Relaxed structures: amorphous La62Si23Hf9Al6 oxide

A learned potential made each cell by melting and quenching, and DFT then relaxed it at 0 K.

A cell of the glass, with its volume free (Al2Hf3La24O63Si9), relaxed in r2SCAN+rVV10:
101
Lattice="11.5962 0 0 0 11.5962 0 0 0 11.5962" pbc="T T T"
O 9.483 8.683 0.215
O 7.71 11.279 0.246
O 9.45 1.964 0.269
O 3.546 8.761 0.443
La 1.684 4.072 0.628
O 4.752 4.404 0.635
Si 9.006 0.495 0.734
O 10.417 11.214 0.663
O 11.016 4.339 0.965
O 0.328 8.985 0.997
Si 10.432 9.639 1.101
O 6.685 2.157 1.377
La 10.63 6.664 1.368
La 5.374 10.519 1.498
O 1.216 1.964 1.697
O 2.637 11.009 1.846
O 2.769 5.693 1.893
Si 4.348 5.138 2.021
O 5.42 6.357 2.194
O 8.741 0.735 2.405
La 2.185 8.71 2.59
O 9.849 9.583 2.63
Si 7.264 1.474 2.67
La 10.547 2.743 2.654
O 6.849 8.756 2.794
Hf 1.684 0.521 3.19
O 9.215 6.998 3.277
O 0.453 7.082 3.31
Al 8.492 8.614 3.321
O 6.167 0.514 3.38
O 4.246 4.24 3.386
O 4.475 9.497 3.449
O 7.74 2.674 3.727
Hf 5.324 7.699 3.739
O 11.283 4.543 3.864
O 1.105 10.331 4.04
O 0.009 1.271 4.093
O 3.344 7.296 4.218
O 2.949 1.355 4.377
La 2.155 5.42 4.431
Hf 10.557 6.192 4.64
La 10.294 10.93 4.764
La 4.966 2.425 4.851
O 8.438 9.432 4.881
Si 8.152 2.304 5.277
La 6.075 10.382 5.332
O 8.225 0.703 5.48
O 9.604 2.979 5.544
O 6.143 7.718 5.534
O 0.466 6.539 5.908
O 9.113 6.11 6.046
La 1.766 8.88 6.138
O 7.029 2.944 6.235
O 3.296 3.565 6.153
O 5.153 0.627 6.346
La 1.556 1.596 6.319
O 10.792 9.487 6.444
O 4.074 9.448 6.663
O 3.022 6.091 6.825
O 10.822 1.046 6.926
La 8.658 8.25 6.909
Si 10.386 2.626 6.987
O 0.14 3.515 7.002
O 1.705 11.039 7.046
Si 3.702 4.685 7.275
O 5.256 4.936 7.559
O 7.022 9.988 7.61
La 7.71 4.87 7.699
La 5 7.585 7.714
La 7.531 0.817 7.93
La 0.606 5.747 8.073
O 9.291 2.866 8.16
La 3.961 11.251 8.193
O 1.328 8.033 8.261
La 11.193 10.643 8.445
O 2.222 1.618 8.623
O 2.829 4.277 8.632
O 7.131 7.011 8.707
O 9.93 5.608 8.773
O 5.715 1.056 9.125
O 9.778 8.463 9.097
O 9.114 11.341 9.216
Si 2.158 3.004 9.419
O 4.267 9.299 9.53
O 0.725 3.583 9.947
O 7.269 4.061 10.049
Al 9.931 6.933 9.965
La 7.91 9.598 10.09
O 1.278 10.528 10.058
O 4.438 6.877 10.288
La 1.635 8.359 10.446
La 9.718 3.814 10.475
O 0.009 6.67 10.63
O 3 2.726 10.795
Si 4.602 8.397 10.843
La 5.52 2.359 10.998
La 6.538 5.983 11.14
O 8.942 6.111 11.235
O 6.097 8.641 11.423
La 2.198 0.439 11.462
O 4.434 0.335 11.55

A cell of the glass, with its volume free (Al3Hf4La23O63Si8), relaxed in r2SCAN+rVV10:
101
Lattice="11.3752 0 0 0 11.3752 0 0 0 11.3752" pbc="T T T"
La 3.121 3.819 0.036
O 6.067 9.683 0.038
O 0.296 0.094 0.095
O 9.17 4.221 0.111
La 3.603 8.607 0.146
La 6.666 4.501 0.512
O 10.382 6.537 0.467
La 7.23 0.289 0.557
O 2.559 1.643 0.587
O 1.224 4.884 0.554
O 1.462 7.648 0.822
La 10.963 9.264 0.888
O 8.672 8.609 0.951
Si 3.75 0.637 1.085
O 10.66 2.235 1.209
O 5.203 1.346 1.29
O 6.455 6.808 1.376
Al 9.739 3.633 1.688
O 4.79 4.293 1.803
Hf 0.645 6.142 1.997
O 9.086 11.171 2.013
O 8.096 3.277 2.356
O 3.755 8.594 2.519
O 3.316 0.207 2.616
La 0.947 1.254 2.726
O 10.433 4.882 2.702
La 8.748 7.017 2.818
O 10.91 7.696 2.816
La 4.373 6.318 2.888
O 0.935 10.222 2.897
O 2.484 3.01 2.992
O 2.038 5.679 3.374
La 4.529 2.371 3.532
Si 8.746 10.86 3.562
Hf 2.722 9.806 3.72
O 8.569 9.206 3.847
O 7.26 0.046 3.986
Si 7.865 3.605 3.96
O 7.857 5.226 4.163
Al 1.971 4.064 4.389
O 0.591 2.79 4.635
O 6.429 3.187 4.603
O 9.975 11.295 4.572
O 8.955 2.836 4.865
O 5.144 6.991 4.857
La 10.934 8.921 4.898
O 1.894 8.483 4.958
La 6.445 9.071 5.106
O 4.317 10.197 5.127
O 3.698 4.194 5.154
O 2.102 0.044 5.311
La 10.356 4.731 5.527
O 9.797 6.983 5.457
O 1.276 4.991 5.819
O 4.418 1.376 5.897
La 7.165 1.276 6.054
La 2.661 6.674 6.132
Si 3.571 11.349 6.079
La 6.32 5.455 6.22
La 11.291 1.265 6.276
O 6.932 7.585 6.855
O 6.958 10.465 6.89
O 8.352 4.967 7.24
O 10.239 9.227 7.184
La 3.705 3.287 7.437
O 9.006 1.329 7.461
O 10.836 3.36 7.519
O 3.613 10.861 7.63
O 1.16 7.374 7.744
O 1.824 2.041 7.754
La 9 7.253 7.849
O 6.276 2.704 7.947
O 4.364 5.9 7.885
O 0.281 11.174 8.3
Hf 0.609 9.178 8.428
Al 0.784 3.193 8.638
La 5.643 9.694 8.623
La 9.109 10.767 8.661
La 8.832 3.286 8.773
O 2.016 4.314 9.13
O 6.461 0.38 9.396
Si 5.911 1.935 9.376
O 10.263 5.413 9.402
O 7.827 8.939 9.38
Si 4.621 6.133 9.494
La 2.227 0.419 9.627
O 4.289 2.047 9.554
O 2.183 9.339 9.701
O 5.452 7.512 9.818
O 10.793 8.597 9.836
O 0.123 2.331 10.038
La 1.037 6.411 10.019
O 5.225 4.753 10.079
O 8.038 6.244 10.425
O 6.879 2.565 10.538
O 3.329 6.377 10.471
O 9.285 0.969 10.584
Si 9.515 5.68 10.812
Si 10.754 1.389 11.155
Hf 7.195 8.062 11.193
O 3.712 10.879 11.332

A cell of the glass, with its volume free (Al2Hf3La24O63Si9), relaxed in r2SCAN+rVV10:
101
Lattice="11.4741 0 0 0 11.4741 0 0 0 11.4741" pbc="T T T"
O 6.75 7.72 0.004
La 9.26 7.954 0.087
O 10.189 5.809 0.197
La 5.759 3.791 0.311
O 8.764 1.182 0.418
O 1.432 0.99 0.455
La 1.073 3.326 0.608
Si 9.305 4.551 0.583
O 3.59 3.084 0.946
La 3.673 0.647 0.959
La 4.562 7.892 1.018
Si 9.247 11.208 1.039
O 7.908 10.297 1.078
La 0.647 10.355 1.216
O 10.196 3.416 1.331
O 7.904 4.776 1.413
O 0.082 8.031 1.384
O 5.225 5.6 1.574
O 6.197 1.784 1.783
O 1.716 5.8 1.763
O 9.976 0.002 2.454
O 8.409 7.487 2.483
La 8.501 2.436 2.775
O 2.401 10.977 2.8
La 3.424 4.42 2.914
O 5.142 11.124 2.937
Hf 6.891 5.987 2.962
Hf 0.822 7.101 3.019
O 5.712 7.825 3.033
O 2.824 8.301 2.997
O 1.277 3.113 3.094
Si 5.709 1.133 3.236
La 7.102 9.587 3.215
Si 2.225 9.665 3.686
O 0.647 9.242 3.779
O 4.588 2.145 3.865
O 10.635 6.512 3.894
O 7.485 4.158 3.969
O 5.124 5.506 4.12
O 7.049 0.912 4.176
O 10.198 2.798 4.246
Si 0.328 2.714 4.328
Al 9.217 7.568 4.257
O 9.075 9.349 4.422
O 2.029 6.087 4.579
O 7.69 6.704 4.721
O 0.722 1.235 4.887
La 4.373 7.584 5.043
La 10.61 10.81 5.149
O 2.804 9.872 5.218
O 3.166 3.861 5.429
O 0.602 3.902 5.526
La 2.958 1.337 5.642
La 9.409 4.759 5.609
La 5.678 3.991 5.743
Si 1.943 4.896 5.693
O 6.098 9.195 5.696
O 9.599 7.373 6.18
La 6.63 11.292 6.428
O 5.053 1.523 6.62
O 5.054 6.26 6.721
O 0.516 9.541 6.65
Si 2.126 9.59 6.754
O 8.569 2.521 6.948
O 7.493 5.078 6.902
O 8.94 11.36 6.915
La 7.316 7.422 6.981
O 1.838 5.479 7.193
O 2.786 8.248 7.358
La 11.279 7.243 7.641
O 2.633 10.888 7.577
Si 9.385 1.289 7.654
O 10.997 1.358 7.657
O 10.409 5.006 7.706
O 2.584 2.131 7.905
O 5.051 3.713 8.219
La 0.574 3.596 8.318
Hf 4.52 1.756 8.6
La 3.913 5.851 8.637
O 5.688 11.283 8.596
La 7.514 3.861 8.724
O 5.701 7.914 8.968
O 8.792 1.339 9.22
O 8.142 7.032 9.364
La 3.89 9.595 9.418
La 1.229 0.398 9.507
O 10.991 7.823 9.765
O 3.501 0.706 10.037
O 6.044 5.528 10.047
Si 6.649 7.063 10.002
O 5.989 2.115 10.114
O 1.616 4.735 10.115
O 11.251 2.331 10.278
O 3.414 7.364 10.498
La 6.749 0 10.646
Al 9.577 2.108 10.626
O 8.76 3.696 10.73
O 1.839 9.905 10.716
La 1.153 6.871 11.03
O 10.177 10.479 11.397
O 4.959 10.178 11.471

A cell of the glass, with its volume free (Al2Hf4La24O65Si9), relaxed in r2SCAN+rVV10:
104
Lattice="11.651 0 0 0 11.651 0 0 0 11.651" pbc="T T T"
O 1.72 0.338 0.233
O 0.496 3.989 0.168
O 7.934 9.982 0.201
O 4.931 10.387 0.293
Si 8.194 2.443 0.47
O 4.915 3.372 0.497
O 2.613 5.621 0.635
O 9.647 1.67 0.657
O 2.946 8.318 0.747
O 8.276 4.041 0.769
Al 5.442 1.744 0.914
La 10.252 7.191 1.016
O 7.95 6.936 1.066
Si 1.309 4.878 1.248
O 5.135 6.144 1.161
La 6.159 8.574 1.245
O 7.153 1.603 1.421
La 0.436 1.761 1.862
Hf 4.111 4.573 1.904
La 8.909 11.253 1.875
O 0.451 5.968 2.087
La 3.246 11.02 2.078
O 4.754 1.049 2.337
O 2.059 3.848 2.306
O 11.125 11.341 2.562
La 7.41 5.209 2.686
O 10.418 8.801 2.765
O 4.498 9.256 2.878
O 10.466 2.999 3.072
O 5.458 3.824 3.125
La 2.575 7.698 3.063
O 1.289 9.62 3.335
O 1.95 1.062 3.507
O 9.406 6.105 3.483
Si 11.357 9.97 3.459
O 3.881 5.774 3.683
O 7.842 10.107 3.771
O 7.878 3.316 4.025
O 6.564 7.263 3.973
O 9.028 1.037 4.058
La 5.923 1.907 4.219
Si 9.331 2.637 4.199
La 11.316 4.956 4.186
Al 5.11 6.602 4.695
O 1.335 6.596 4.834
La 8.887 7.92 4.759
O 3.933 11.506 4.794
Si 2.732 1.014 4.926
La 5.553 9.751 4.871
O 10.621 10.108 4.938
O 3.73 2.317 5.289
O 4.063 7.87 5.306
Hf 8.668 11.199 5.417
O 1.073 3.633 5.523
O 9.94 3.281 5.573
La 2.972 4.575 5.673
O 6.869 0.248 5.904
O 5.436 5.408 5.992
O 1.879 0.716 6.28
O 10.821 6.532 6.258
Si 0.749 6.989 6.317
O 8.432 9.5 6.586
O 7.68 6.674 6.783
O 0.897 8.533 6.779
O 9.837 0.327 6.889
La 11.611 2.207 7.068
O 5.005 9.877 7.143
Si 6.262 6.005 7.297
O 1.828 6.194 7.291
La 4.31 0.466 7.441
La 9.317 4.924 7.551
La 3.282 8.398 7.579
La 10.902 10.086 7.631
O 5.365 7.206 7.921
O 5.827 1.971 8.005
O 9.331 2.726 8.255
O 11.577 4.219 8.391
O 6.651 4.909 8.436
La 6.929 8.957 8.422
La 7.891 1.013 8.521
O 3.012 1.961 8.973
O 0.991 10.537 9.114
O 0.148 1.53 9.416
O 9.085 10.473 9.373
O 6.173 10.942 9.48
La 1.335 5.55 9.604
La 4.897 3.253 9.672
O 2.642 7.755 9.731
O 3.569 10.962 9.665
O 9.358 5.253 9.831
Hf 1.813 0.598 9.895
O 3.763 5.279 9.922
O 8.525 8.054 10.095
La 10.362 3.176 10.293
Si 4.958 11.171 10.536
O 7.748 2.334 10.56
La 7.419 5.87 10.693
O 5.681 7.734 10.702
Si 9.016 9.503 10.694
O 5.014 1.097 10.996
O 0.216 7.044 10.957
La 1.198 9.105 11.021
Hf 3.907 6.933 11.115
O 10.428 9.431 11.512

A cell of the glass, with its volume free (Al2Hf3La24O63Si9), relaxed in r2SCAN+rVV10:
101
Lattice="11.5564 0 0 0 11.5564 0 0 0 11.5564" pbc="T T T"
O 6.922 7.627 0.039
O 4.521 5.455 0.221
O 10.39 8.802 0.163
O 5.401 0.862 0.738
La 4.727 3.142 0.882
O 1.897 6.983 0.922
O 0.873 10.649 1.075
La 0.401 1.464 1.188
O 9.895 2.87 1.192
O 11.168 5.746 1.208
O 7.742 9.802 1.33
La 8.159 1.173 1.377
O 2.39 3.149 1.387
Si 7.214 8.271 1.503
O 10.039 0.093 1.722
O 6.966 3.618 1.953
Si 0.741 6.581 2.008
O 3.641 10.124 1.995
La 9.008 5.03 2.248
La 3.854 7.053 2.284
O 8.438 7.508 2.314
O 5.919 8.142 2.472
La 9.981 9.477 2.483
O 0.183 7.855 2.823
O 1.529 5.647 3.129
O 4.744 2.455 3.227
La 4.896 0.009 3.347
La 1.774 10.102 3.302
O 7.264 0.399 3.41
O 4.473 5.085 3.411
O 0.36 2.094 3.698
Hf 6.114 3.972 3.718
La 2.545 3.438 3.751
O 2.716 0.565 4.113
O 9.695 3.599 4.054
O 7.422 5.484 4.054
O 2.957 8.195 4.101
O 9.641 0.907 4.409
Si 8.286 0.019 4.603
Si 10.539 2.298 4.568
La 7.021 7.855 4.607
O 8.538 9.97 4.659
O 11.447 9.389 4.888
O 7.037 2.959 5.186
La 0.829 6.961 5.153
O 5.239 9.927 5.269
O 8.697 7.148 5.928
O 7.609 0.487 6.024
La 8.887 4.832 6.048
O 11.196 5.304 6.028
Hf 3.841 8.557 5.967
O 2.112 10.096 6.044
La 1.581 1.078 6.241
O 10.908 2.401 6.164
O 2.491 3.278 6.198
O 5.461 7.271 6.303
Si 0.546 9.767 6.346
Si 7.057 1.988 6.459
O 2.596 7.072 6.596
O 5.582 1.639 7.025
O 11.289 11.028 6.964
La 9.403 8.943 7.096
O 6.139 4.605 7.325
O 0.295 8.451 7.264
O 8.112 2.533 7.553
La 5.68 10.845 7.615
Al 5.623 6.238 7.721
La 4.154 3.353 7.823
O 4.046 9.242 7.838
La 0.291 4.228 7.91
O 2.978 1.135 8.219
O 7.974 10.454 8.236
O 9.644 4.872 8.423
La 9.853 0.888 8.46
O 0.529 1.827 8.583
La 2.307 7.841 8.833
O 4.218 6.046 8.863
O 6.724 6.548 9.083
O 9.34 8.136 9.149
La 7.626 4.128 9.288
Si 1.966 1.726 9.371
O 2.482 3.309 9.535
O 0.87 6.006 9.481
O 5.096 11.329 9.885
O 5.732 2.46 10.226
O 9.196 2.472 10.196
O 1.359 9.458 10.208
O 10.436 11.093 10.24
La 10.37 6.688 10.403
Hf 5.292 6.813 10.528
La 8.377 9.756 10.484
Si 5.928 0.88 10.71
O 4.052 8.265 10.747
O 7.489 0.463 10.76
O 1.961 0.992 10.802
O 11.519 3.572 10.854
Al 11.554 10.033 11.139
Si 9.958 3.453 11.216
La 1.883 4.843 11.275
O 9.029 4.826 11.279
La 3.224 10.445 11.29

A cell of the glass, with its volume free (Al3Hf3La23O63Si9), relaxed in r2SCAN+rVV10:
101
Lattice="11.5045 0 0 0 11.5045 0 0 0 11.5045" pbc="T T T"
La 8.185 2.308 0.118
Si 2.801 9.504 0.103
O 1.418 5.316 0.441
O 4.361 5.293 0.448
O 3.595 10.924 0.366
Al 9.93 7.44 0.657
O 10.585 9.092 0.733
O 9.441 0.356 0.768
O 8.336 7.79 1.278
Hf 8.793 10.116 1.325
O 10.346 3.805 1.363
O 4.18 2.262 1.498
O 6.979 5.523 1.536
O 2.251 8.783 1.46
Hf 5.449 3.771 1.648
O 5.762 7.866 1.662
O 10.886 6.733 1.913
La 2.255 0.95 1.981
O 6.946 10.281 2.002
Si 7.119 7.047 2.075
O 7.141 2.855 2.184
La 3.644 6.838 2.185
Hf 0.31 4.926 2.32
O 1.51 3.228 2.487
O 0.288 11.277 2.534
La 0.329 8.651 2.97
O 4.604 4.763 3.201
O 9.641 10.068 3.304
O 1.822 6.056 3.448
O 4.009 10.478 3.384
La 9.036 3.498 3.451
Si 10.515 11.461 3.48
O 9.501 1.187 3.703
O 7.367 7.267 3.674
La 5.947 9.415 4.042
O 10.878 4.745 4.127
La 2.579 3.816 4.437
O 4.393 7.448 4.358
O 2.484 0.655 4.575
O 1.871 9.515 4.74
Si 3.082 10.587 4.694
O 11.137 11.347 5.034
O 8.096 4.852 5.09
La 5.922 5.508 5.094
O 11.313 7.795 5.236
O 6.601 11.439 5.257
O 0.692 2.568 5.394
Al 0.975 0.9 5.486
La 9.114 6.99 5.503
La 2.392 7.288 5.69
O 4.654 3.644 5.781
La 8.681 0.065 5.864
O 3.953 10.509 6.075
La 4.944 1.34 6.153
O 1.911 5.061 6.428
O 9.044 9.355 6.473
O 6.861 7.369 6.604
La 11.198 3.978 6.779
La 11.453 9.597 6.88
O 1.311 0.169 7.041
O 9.616 2.192 7.117
O 2.985 2.167 7.187
O 4.349 7.606 7.379
O 1.743 8.355 7.747
Si 5.816 7.071 7.82
La 3.504 4.382 7.986
O 9.292 6.395 7.987
Si 1.932 1.297 8.073
O 5.669 5.445 8.081
O 10.303 11.39 8.29
O 7.953 0.709 8.375
O 5.46 1.498 8.439
La 3.583 9.632 8.421
Si 9.544 1.3 8.464
O 0.79 2.357 8.529
La 8.494 8.816 8.748
O 5.991 10.404 8.83
O 10.796 8.917 9.044
O 2.758 0.403 9.139
Si 6.502 0.422 9.071
O 11.122 4.956 9.155
O 6.388 7.64 9.264
Si 9.637 5.616 9.388
O 2.786 6.016 9.568
La 0.876 7.358 9.749
O 9.867 1.902 9.92
O 8.51 4.617 9.991
O 2.869 3.462 10.263
La 6.413 5.553 10.51
O 1.599 9.599 10.514
O 9.869 6.786 10.553
La 11.152 10.988 10.635
O 6.522 0.643 10.691
La 4.181 1.617 10.706
La 0.36 3.189 10.823
O 3.911 8.591 10.818
O 8.199 9.739 10.884
Al 2.891 5.052 11.025
O 6.05 3.373 11.171
La 5.918 9.712 11.45
O 1.114 1.155 11.492
